Relaxed point defects in ScZrN (P-6m2)

Each is one defect in a periodic cell, named by the atoms that it adds and removes. Nearby atoms may have rearranged, and its site needn't be the most stable one. Unless it was free, the lattice is the bulk crystal's, which may come from another functional.

O in place of one N atom (N17OSc18Zr18, net moment 0.3 μB), relaxed in r2SCAN:
54
Lattice="-9.5649 0 0 4.7824 -8.2834 0 0 0 10.8537" pbc="T T T"
Zr 1.594 -6.44 0
Zr -6.379 -3.683 0
Zr -3.188 -3.685 0.002
Zr 0.003 -3.683 0
Zr -4.785 -0.919 0.002
Zr -1.591 -0.919 0.002
O -3.188 -7.363 1.437
N -0.012 -7.363 1.418
N 3.2 -7.363 1.418
N -4.777 -4.612 1.418
N -1.6 -4.612 1.418
N 1.594 -4.602 1.417
N -6.382 -1.831 1.418
N -3.188 -1.841 1.415
N 0.006 -1.831 1.418
Sc -3.188 -5.495 2.609
Sc 0 -5.522 2.581
Sc 3.188 -5.522 2.581
Sc -4.781 -2.76 2.578
Sc -1.595 -2.76 2.578
Sc 1.594 -2.761 2.581
Sc -6.353 -0.014 2.609
Sc -3.188 -0.002 2.578
Sc -0.024 -0.014 2.609
Zr -4.779 -6.445 5.41
Zr -1.597 -6.445 5.41
Zr 1.594 -6.444 5.424
Zr -6.376 -3.681 5.424
Zr -3.188 -3.682 5.421
Zr -0.001 -3.681 5.424
Zr -7.971 -0.917 5.41
Zr -4.783 -0.92 5.421
Zr -1.594 -0.92 5.421
Sc -4.781 -8.283 8.273
Sc -1.596 -8.283 8.273
Sc 1.594 -8.281 8.28
Sc -3.188 -5.524 8.273
Sc 0.004 -5.52 8.267
Sc 3.184 -5.52 8.267
Sc -4.784 -2.762 8.28
Sc -1.592 -2.762 8.28
Sc 1.594 -2.766 8.267
N -0.003 -7.358 9.437
N 3.191 -7.358 9.437
N -4.785 -4.607 9.437
N -1.592 -4.607 9.437
N 1.594 -4.602 9.434
N -6.382 -1.84 9.437
N -3.188 -1.841 9.435
N 0.006 -1.84 9.437
N -3.188 -7.363 9.457
Zr -4.795 -6.435 10.837
Zr -1.581 -6.435 10.837
Zr -7.971 -0.935 10.837

One interstitial H atom (HN14Sc14Zr14, net moment 0.6 μB), relaxed in r2SCAN with the lattice free:
43
Lattice="6.3793 5.5246 0 1.5948 -8.2869 0 0 0 -10.894" pbc="T T T"
Zr 3.205 -3.667 -10.887
Zr 6.393 -3.669 -10.886
Zr 1.61 -0.906 -10.887
Zr 4.799 -0.905 -10.887
Zr 3.206 1.857 -10.886
Zr 6.394 1.859 -10.886
N 1.61 -4.584 -9.471
N 4.806 -4.585 -9.464
N 3.205 -1.826 -9.465
N 6.391 -1.828 -9.471
N 1.614 0.934 -9.471
N 4.794 0.94 -9.464
N 6.394 3.692 -9.464
Sc 1.611 -8.265 -8.318
Sc 3.199 -5.511 -8.318
Sc 1.61 -2.745 -8.312
Sc 4.798 -2.747 -8.312
Sc 3.206 0.015 -8.312
Sc 6.399 0.012 -8.318
Sc 4.799 2.778 -8.304
H 1.61 -6.43 -7.474
Zr 1.61 -6.43 -5.494
Zr 3.221 -3.662 -5.435
Zr 6.396 -3.661 -5.433
Zr 1.607 -0.922 -5.435
Zr 4.787 -0.894 -5.435
Zr 3.199 1.855 -5.433
Zr 6.399 1.853 -5.433
Sc 3.209 -5.507 -2.562
Sc 1.611 -2.746 -2.564
Sc 4.799 -2.746 -2.564
Sc 0.014 0.011 -2.562
Sc 3.204 0.015 -2.564
Sc 6.391 0.018 -2.562
Sc 4.799 2.778 -2.568
N 1.61 -4.586 -1.416
N 4.8 -4.588 -1.414
N 3.205 -1.826 -1.413
N 6.392 -1.826 -1.416
N 1.611 0.935 -1.416
N 4.799 0.937 -1.414
N 6.394 3.698 -1.414
Zr 1.61 -6.43 -0.004

One interstitial He atom (HeN18Sc18Zr18, net moment 0.9 μB), relaxed in r2SCAN with the lattice free:
55
Lattice="-4.7998 -8.313 -0.0002 -9.5995 0 0 0 -0.0003 -10.844" pbc="T T T"
N -12.798 -7.392 -9.423
N -9.597 -7.393 -9.436
N -6.399 -7.393 -9.436
N -11.198 -4.62 -9.436
N -7.998 -4.621 -9.436
N -4.798 -4.62 -9.436
N -9.599 -1.851 -9.436
N -6.398 -1.851 -9.436
N -3.198 -1.85 -9.434
Sc -9.596 -5.544 -8.284
Sc -6.401 -5.544 -8.284
Sc -3.198 -5.53 -8.287
Sc -7.998 -2.777 -8.284
Sc -4.795 -2.772 -8.276
Sc -1.602 -2.772 -8.276
Sc -6.386 -0.01 -8.287
Sc -3.198 -0.007 -8.276
Sc -0.011 -0.01 -8.287
He -12.798 -7.393 -5.441
Zr -7.998 -6.468 -5.43
Zr -11.04 -6.378 -5.43
Zr -4.956 -6.378 -5.43
Zr -9.598 -3.697 -5.43
Zr -6.398 -3.697 -5.43
Zr -3.198 -3.702 -5.43
Zr -7.998 -1.109 -5.429
Zr -4.802 -0.925 -5.43
Zr -1.595 -0.925 -5.43
Sc -9.596 -5.543 -2.57
Sc -6.401 -5.543 -2.57
Sc -3.198 -5.53 -2.569
Sc -7.998 -2.776 -2.569
Sc -4.796 -2.772 -2.578
Sc -1.601 -2.772 -2.578
Sc -6.386 -0.01 -2.569
Sc -3.198 -0.005 -2.578
Sc -0.011 -0.01 -2.569
N -12.798 -7.392 -1.434
N -9.597 -7.393 -1.42
N -6.399 -7.393 -1.42
N -11.198 -4.62 -1.42
N -7.998 -4.621 -1.42
N -4.798 -4.62 -1.42
N -9.599 -1.85 -1.42
N -6.397 -1.85 -1.42
N -3.198 -1.85 -1.422
Zr -11.199 -6.469 -0.007
Zr -7.998 -6.471 -0.006
Zr -4.797 -6.469 -0.007
Zr -9.601 -3.696 -0.006
Zr -6.396 -3.696 -0.006
Zr -3.198 -3.695 -0.006
Zr -7.998 -0.925 -0.006
Zr -4.796 -0.927 -0.006
Zr -1.601 -0.927 -0.006

One interstitial O atom (N24OSc24Zr24, net moment 0.1 μB), relaxed in r2SCAN with the lattice free:
73
Lattice="0 0 10.8382 9.5658 5.5228 0 -9.5658 5.5228 0" pbc="T T T"
Zr -4.79 4.604 0.001
Zr 1.596 4.589 0.001
Zr -1.584 10.127 0.001
N -7.97 6.44 1.349
N -1.58 0.915 1.417
N -6.38 3.69 1.416
N -3.195 3.683 1.415
N 0.009 3.669 1.416
N 3.182 3.669 1.416
N -4.794 6.438 1.416
N -1.593 6.44 1.419
N 1.596 6.431 1.415
N 4.784 6.44 1.419
N -3.18 9.206 1.415
N 0.006 9.213 1.416
Sc 1.596 2.705 2.596
Sc -1.601 2.763 2.559
Sc -9.518 5.546 2.596
Sc -6.421 5.546 2.596
Sc -3.197 5.526 2.565
Sc 0.001 5.508 2.565
Sc 3.191 5.508 2.565
Sc 6.388 5.526 2.565
Sc -4.773 8.286 2.559
Sc -1.582 8.286 2.565
Sc 1.596 8.271 2.559
Sc 4.774 8.286 2.565
O -7.97 6.44 4.07
Zr -3.185 1.846 5.412
Zr -0.015 1.847 5.358
Zr -4.745 4.578 5.439
Zr -1.599 4.593 5.412
Zr 1.596 4.641 5.439
Zr 4.791 4.593 5.412
Zr -6.359 7.37 5.358
Zr -3.189 7.369 5.412
Zr 0.01 7.358 5.412
Zr 3.182 7.358 5.412
Zr -1.629 10.101 5.439
Zr 1.596 10.103 5.358
Sc 1.596 2.765 8.241
Sc -6.37 5.516 8.241
Sc -0.004 11.039 8.241
Sc -1.599 2.762 8.257
Sc -3.187 5.518 8.27
Sc 0.002 5.52 8.27
Sc 3.189 5.52 8.27
Sc 6.379 5.518 8.27
Sc -4.775 8.285 8.257
Sc -1.594 8.281 8.27
Sc 1.596 8.273 8.257
Sc 4.785 8.281 8.27
N -1.591 0.918 9.409
N -3.187 3.678 9.422
N 0.002 3.676 9.409
N 3.19 3.676 9.409
N -7.97 6.44 9.384
N -4.783 6.441 9.409
N -1.593 6.44 9.421
N 1.596 6.44 9.422
N 4.784 6.44 9.421
N -3.187 9.201 9.422
N 0.003 9.202 9.409
N 3.188 9.202 9.409
Zr -3.187 1.84 10.836
Zr 0.002 1.837 10.821
Zr -1.595 4.598 10.836
Zr 4.787 4.598 10.836
Zr -6.376 7.36 10.821
Zr -3.187 7.363 10.836
Zr 0.003 7.359 10.836
Zr 3.188 7.359 10.836
Zr 1.596 10.122 10.821

One interstitial B atom (BN24Sc24Zr24, net moment 1.3 μB), relaxed in r2SCAN with the lattice free:
73
Lattice="0 0 10.9021 9.5837 5.5331 0 -9.5837 5.5331 0" pbc="T T T"
N -1.597 0.927 1.415
N -3.201 3.69 1.413
N -0.006 3.683 1.415
N 3.204 3.683 1.415
N 1.599 6.443 1.413
N -7.985 6.452 1.359
N -4.789 6.46 1.415
N -1.596 6.452 1.412
N 4.793 6.452 1.412
N -3.185 9.223 1.413
N 0.008 9.213 1.415
N 3.19 9.213 1.415
Sc 1.599 2.75 2.568
Sc -1.61 2.771 2.553
Sc -9.57 5.536 2.568
Sc -6.399 5.536 2.568
Sc -3.198 5.537 2.559
Sc -0.003 5.522 2.559
Sc 3.2 5.522 2.559
Sc 6.395 5.537 2.559
Sc -4.776 8.304 2.553
Sc -1.587 8.297 2.559
Sc 1.599 8.28 2.553
Sc 4.785 8.297 2.559
B -7.985 6.452 4.239
Zr -0.091 1.894 5.423
Zr -1.613 4.65 5.443
Zr 4.811 4.65 5.443
Zr -0.027 7.337 5.443
Zr 3.224 7.337 5.443
Zr -6.295 7.427 5.423
Zr -3.147 7.368 5.443
Zr 6.345 7.368 5.443
Zr 1.599 10.034 5.423
Zr -4.745 4.581 5.457
Zr 1.599 4.66 5.457
Zr -1.641 10.114 5.457
Sc -1.602 2.767 8.333
Sc 1.599 2.77 8.323
Sc -6.381 5.526 8.323
Sc -3.195 5.533 8.326
Sc 0 5.526 8.326
Sc 3.198 5.526 8.326
Sc 6.393 5.533 8.326
Sc -4.784 8.3 8.333
Sc -1.592 8.296 8.326
Sc 1.599 8.289 8.333
Sc 4.79 8.296 8.326
Sc -0.005 11.059 8.323
N -7.985 6.452 9.449
N -3.197 3.687 9.475
N 0 3.687 9.472
N 3.198 3.687 9.472
N 1.599 6.448 9.475
N -4.788 6.453 9.472
N -1.596 6.452 9.477
N 4.793 6.452 9.477
N 7.986 6.453 9.472
N -3.189 9.22 9.475
N 0.001 9.216 9.472
N 3.196 9.216 9.472
Zr 0.003 1.84 10.888
Zr -7.985 4.609 10.888
Zr -4.794 4.609 10.898
Zr -1.599 4.609 10.895
Zr 1.599 4.604 10.898
Zr 4.796 4.609 10.895
Zr -6.389 7.373 10.888
Zr -3.19 7.376 10.895
Zr 0.002 7.371 10.895
Zr 3.196 7.371 10.895
Zr 6.388 7.376 10.895
Zr -1.592 10.143 10.898

One interstitial P atom (N24PSc24Zr24, net moment 1.9 μB), relaxed in r2SCAN with the lattice free:
73
Lattice="0 0 10.9329 9.601 5.5432 0 -9.601 5.5432 0" pbc="T T T"
Zr 0 1.845 0.037
Zr -4.798 4.615 0.019
Zr -1.604 4.621 0.012
Zr 1.602 4.617 0.019
Zr 4.807 4.621 0.012
Zr -6.397 7.389 0.037
Zr -3.192 7.389 0.012
Zr 0 7.381 0.012
Zr 3.204 7.381 0.012
Zr 6.395 7.389 0.012
Zr -1.6 10.158 0.019
Zr 1.602 10.157 0.037
N -3.21 3.699 1.433
N -0.002 3.695 1.437
N 3.205 3.695 1.437
N -4.794 6.465 1.437
N -1.599 6.464 1.434
N 1.602 6.45 1.433
N 4.802 6.464 1.434
N 7.998 6.465 1.437
N -3.187 9.242 1.433
N 0.001 9.23 1.437
N 3.203 9.23 1.437
N -7.999 6.464 1.485
Sc -1.617 2.779 2.567
Sc 1.602 2.779 2.596
Sc -6.39 5.534 2.596
Sc -3.204 5.549 2.587
Sc -0.004 5.531 2.587
Sc 3.207 5.531 2.587
Sc 6.408 5.549 2.587
Sc -4.781 8.322 2.567
Sc -1.588 8.311 2.587
Sc 1.602 8.29 2.567
Sc 4.792 8.311 2.587
Sc -0.008 11.077 2.596
Zr -0.237 1.982 5.394
Zr -6.161 7.525 5.394
Zr 1.602 9.884 5.394
Zr -3.261 1.887 5.48
Zr -4.809 4.622 5.458
Zr -1.666 4.649 5.48
Zr 1.602 4.604 5.458
Zr 4.87 4.649 5.48
Zr 0.007 7.312 5.48
Zr 3.197 7.312 5.48
Zr -3.136 7.43 5.48
Zr -1.588 10.165 5.458
P -7.999 6.464 6.673
Sc -1.616 2.778 8.379
Sc 1.602 2.772 8.433
Sc -6.396 5.538 8.433
Sc -3.205 5.547 8.372
Sc -0.001 5.53 8.372
Sc 3.205 5.53 8.372
Sc 6.409 5.547 8.372
Sc -4.782 8.321 8.379
Sc -1.589 8.314 8.372
Sc 1.602 8.291 8.379
Sc 4.793 8.314 8.372
Sc -0.002 11.081 8.433
N -1.605 0.932 9.531
N -3.205 3.696 9.522
N -0.012 3.692 9.531
N 3.215 3.692 9.531
N -4.792 6.475 9.531
N -1.599 6.464 9.521
N 1.602 6.456 9.522
N 4.802 6.464 9.521
N -3.192 9.239 9.522
N 0.008 9.224 9.531
N 3.195 9.224 9.531
N -7.999 6.464 9.629

One interstitial C atom (CN24Sc24Zr24, net moment 0.7 μB), relaxed in r2SCAN with the lattice free:
73
Lattice="0 0 10.8683 9.579 5.5305 0 -9.579 5.5305 0" pbc="T T T"
Zr 0.002 1.829 0.038
Zr -4.79 4.594 0.026
Zr -1.593 4.59 0.038
Zr 1.596 4.59 0.038
Zr 4.793 4.594 0.026
Zr 0.002 7.348 0.021
Zr -6.392 7.361 0.021
Zr -3.194 7.357 0.026
Zr 3.198 7.357 0.026
Zr 6.395 7.361 0.021
Zr -1.594 10.119 0.026
Zr 1.597 10.119 0.026
N -4.79 6.436 1.442
N 4.793 6.436 1.442
N -3.191 9.2 1.44
N 0.002 9.198 1.442
N 3.195 9.2 1.44
N -3.191 3.671 1.452
N 0.002 3.67 1.481
N 3.194 3.671 1.452
N -7.982 6.435 1.452
N -1.596 6.434 1.452
N 1.599 6.434 1.452
N 7.985 6.435 1.452
Sc -1.605 2.742 2.609
Sc 1.608 2.742 2.609
Sc -6.385 5.512 2.591
Sc -3.201 5.519 2.59
Sc 0.002 5.525 2.609
Sc 3.204 5.519 2.59
Sc 6.388 5.512 2.591
Sc -4.788 8.279 2.591
Sc -1.596 8.278 2.591
Sc 1.599 8.278 2.591
Sc 4.791 8.279 2.591
Sc 0.002 11.033 2.59
Zr -6.31 7.314 5.437
Zr 6.313 7.314 5.437
Zr 0.002 7.442 5.437
Zr 0.002 1.798 5.536
Zr -4.829 4.565 5.462
Zr -1.619 4.606 5.536
Zr 1.622 4.606 5.536
Zr 4.832 4.565 5.462
Zr -3.189 7.405 5.462
Zr 3.192 7.405 5.462
Zr -1.638 10.1 5.462
Zr 1.641 10.1 5.462
C 0.002 3.67 6.696
Sc -1.559 2.768 8.296
Sc 1.563 2.768 8.296
Sc -6.397 5.515 8.33
Sc -3.21 5.524 8.342
Sc 0.002 5.472 8.296
Sc 3.213 5.524 8.342
Sc 6.4 5.515 8.33
Sc -4.796 8.289 8.33
Sc -1.6 8.267 8.33
Sc 1.603 8.267 8.33
Sc 4.799 8.289 8.33
Sc 0.002 11.022 8.342
N -3.185 3.675 9.472
N 0.002 3.67 9.541
N 3.188 3.675 9.472
N -7.989 6.438 9.472
N -4.799 6.442 9.476
N -1.596 6.427 9.472
N 1.6 6.427 9.472
N 4.802 6.442 9.476
N 7.992 6.438 9.472
N -3.191 9.2 9.476
N 0.002 9.187 9.476
N 3.195 9.2 9.476

One interstitial Zn atom (N24Sc24ZnZr24, net moment 1.8 μB), relaxed in r2SCAN with the lattice free:
73
Lattice="0.0522 -0.0301 10.8275 9.6226 5.5579 0.0307 -9.6206 5.5544 -0.0614" pbc="T T T"
N 1.563 0.942 1.406
N -1.648 0.951 1.387
N -6.454 3.726 1.383
N -3.246 3.723 1.381
N -0.037 3.728 1.394
N 3.179 3.707 1.41
N 6.375 3.726 1.425
N -4.845 6.501 1.37
N -1.618 6.505 1.38
N 1.57 6.502 1.401
N 4.775 6.507 1.411
N -0.032 9.288 1.375
Sc -0.064 0.037 2.515
Sc -4.855 2.803 2.534
Sc -1.66 2.812 2.537
Sc 1.559 2.791 2.54
Sc -6.453 5.583 2.497
Sc -3.22 5.589 2.482
Sc 3.172 5.552 2.512
Sc -1.636 8.366 2.509
Sc 1.561 8.355 2.528
Sc 4.775 2.784 2.601
Sc -0.022 5.585 2.57
Sc 6.357 5.589 2.568
Zn -8.75 5.051 4.942
Zr -6.591 7.152 5.341
Zr -3.461 1.998 5.369
Zr -0.228 2.016 5.39
Zr -6.522 3.765 5.407
Zr 1.647 4.344 5.401
Zr 4.749 4.532 5.412
Zr -1.548 4.733 5.381
Zr 7.763 4.747 5.421
Zr -4.335 5.096 5.382
Zr 3.042 6.764 5.413
Zr -2.937 7.514 5.37
Zr 0.133 7.689 5.372
Sc 0.032 -0.019 8.186
Sc -4.791 2.766 8.22
Sc -1.584 2.767 8.235
Sc -6.357 5.541 8.238
Sc 0.046 5.54 8.206
Sc -4.773 8.302 8.175
Sc -1.571 8.32 8.232
Sc 1.632 2.758 8.263
Sc -3.149 5.544 8.27
Sc 3.246 5.512 8.3
Sc 6.434 5.546 8.266
Sc 1.645 8.293 8.269
N 0.034 9.257 9.349
N -1.567 0.904 9.366
N 1.623 0.9 9.379
N -6.385 3.686 9.369
N -3.183 3.686 9.377
N 0.025 3.695 9.389
N 3.244 3.672 9.409
N 6.435 3.688 9.419
N -4.776 6.47 9.364
N -1.556 6.467 9.378
N 1.632 6.459 9.395
N 4.839 6.471 9.407
Zr -3.187 1.84 10.793
Zr 0.018 1.837 10.796
Zr 3.233 1.839 10.827
Zr -7.999 4.618 10.756
Zr -4.786 4.612 10.788
Zr -1.568 4.617 10.797
Zr 1.62 4.612 10.814
Zr 4.84 4.607 10.828
Zr 8.04 4.624 10.826
Zr -3.182 7.403 10.783
Zr 0.025 7.393 10.796
Zr 3.235 7.396 10.819

One interstitial F atom (FN24Sc24Zr24, net moment 0.8 μB), relaxed in r2SCAN with the lattice free:
73
Lattice="0 0 10.8589 9.574 5.5276 0 -9.574 5.5276 0" pbc="T T T"
Zr -3.19 1.854 0.005
Zr -4.788 4.618 0.004
Zr -1.595 4.617 0.005
Zr 1.597 4.614 0.004
Zr 4.79 4.617 0.005
Zr 7.982 4.618 0.004
Zr -3.189 7.381 0.005
Zr 0.002 7.38 0.005
Zr 3.192 7.38 0.005
N -1.59 0.928 1.424
N 1.597 0.932 1.406
N -6.381 3.701 1.424
N -3.191 3.696 1.425
N 0.007 3.693 1.424
N 3.188 3.693 1.424
N 6.386 3.696 1.425
N -4.79 6.456 1.424
N -1.594 6.459 1.429
N 1.597 6.457 1.425
N 4.789 6.459 1.429
N 0.001 9.228 1.424
Sc 0.001 0.01 2.572
Sc -4.788 2.776 2.575
Sc -1.597 2.776 2.572
Sc 1.597 2.774 2.572
Sc 4.791 2.776 2.572
Sc -6.381 5.538 2.572
Sc -3.193 5.539 2.575
Sc 0.002 5.535 2.575
Sc 3.192 5.535 2.575
Sc 6.387 5.539 2.575
Sc -1.592 8.304 2.575
Sc 1.597 8.299 2.572
F 1.597 0.932 4.066
Zr -3.18 1.873 5.44
Zr -0.074 1.896 5.449
Zr 3.268 1.896 5.449
Zr -1.607 4.598 5.44
Zr 4.802 4.598 5.44
Zr -3.199 7.401 5.44
Zr 0.024 7.378 5.44
Zr 3.17 7.378 5.44
Zr 1.597 10.057 5.449
Zr -4.766 4.606 5.452
Zr 1.597 4.639 5.452
Zr 7.961 4.606 5.452
Sc 0.001 0.01 8.273
Sc -4.788 2.776 8.299
Sc -1.6 2.777 8.292
Sc 1.597 2.775 8.273
Sc 4.794 2.777 8.292
Sc -6.38 5.537 8.273
Sc -3.193 5.539 8.299
Sc 0.002 5.535 8.299
Sc 3.193 5.535 8.299
Sc 6.387 5.539 8.299
Sc -1.591 8.303 8.299
Sc 1.597 8.295 8.292
N -1.592 0.931 9.442
N 1.597 0.932 9.434
N -6.382 3.698 9.442
N -3.193 3.697 9.449
N 0.003 3.693 9.442
N 3.191 3.693 9.442
N 6.387 3.697 9.449
N -4.788 6.459 9.442
N -1.594 6.459 9.448
N 1.597 6.456 9.449
N 4.789 6.459 9.448
N 0.002 9.225 9.442
Zr 0.002 1.853 10.855
Zr 3.192 1.853 10.855
Zr -7.977 4.617 10.855

One interstitial Cl atom (ClN24Sc24Zr24, net moment 1.1 μB), relaxed in r2SCAN with the lattice free:
73
Lattice="0 0 10.9098 9.5983 5.5416 0 -9.5983 5.5416 0" pbc="T T T"
Zr -1.601 4.617 0.002
Zr 4.804 4.617 0.002
Zr -3.194 7.387 0.002
Zr 0.001 7.381 0.002
Zr 3.202 7.381 0.002
Zr 6.397 7.387 0.002
N -7.997 6.462 1.349
N -1.602 0.925 1.416
N -3.201 3.693 1.422
N -0.004 3.692 1.416
N 3.207 3.692 1.416
N -4.794 6.466 1.416
N -1.598 6.462 1.425
N 1.601 6.458 1.422
N 4.801 6.462 1.425
N -3.195 9.234 1.422
N 0.004 9.227 1.416
N 3.199 9.227 1.416
Sc 1.601 2.788 2.518
Sc -6.38 5.528 2.518
Sc -0.016 11.069 2.518
Sc -1.611 2.775 2.567
Sc -3.201 5.541 2.573
Sc 0.001 5.534 2.573
Sc 3.202 5.534 2.573
Sc 6.403 5.541 2.573
Sc -4.784 8.316 2.567
Sc -1.594 8.31 2.573
Sc 1.601 8.294 2.567
Sc 4.797 8.31 2.573
Cl -7.997 6.462 4.195
Zr -3.227 1.889 5.459
Zr -0.197 1.958 5.545
Zr -4.783 4.606 5.472
Zr -1.652 4.617 5.459
Zr 1.601 4.631 5.472
Zr 4.855 4.617 5.459
Zr 0.026 7.337 5.459
Zr 3.176 7.337 5.459
Zr -3.169 7.431 5.459
Zr -6.199 7.5 5.545
Zr 1.601 9.927 5.545
Zr -1.613 10.148 5.472
Sc -1.614 2.776 8.347
Sc 1.601 2.774 8.318
Sc -6.391 5.535 8.318
Sc -3.203 5.545 8.34
Sc -0.002 5.531 8.34
Sc 3.204 5.531 8.34
Sc 6.405 5.545 8.34
Sc -4.782 8.318 8.347
Sc -1.59 8.31 8.34
Sc 1.601 8.291 8.347
Sc 4.793 8.31 8.34
Sc -0.004 11.076 8.318
N -3.207 3.696 9.493
N 0.001 3.692 9.487
N 3.201 3.692 9.487
N -7.997 6.462 9.457
N -4.797 6.462 9.487
N -1.598 6.462 9.492
N 1.601 6.451 9.493
N 4.801 6.462 9.492
N 7.999 6.462 9.487
N -3.189 9.238 9.493
N 0.001 9.232 9.487
N 3.201 9.232 9.487
Zr 0 1.844 10.891
Zr -4.796 4.613 10.905
Zr 1.601 4.617 10.905
Zr -6.396 7.386 10.891
Zr -1.6 10.155 10.905
Zr 1.601 10.155 10.891
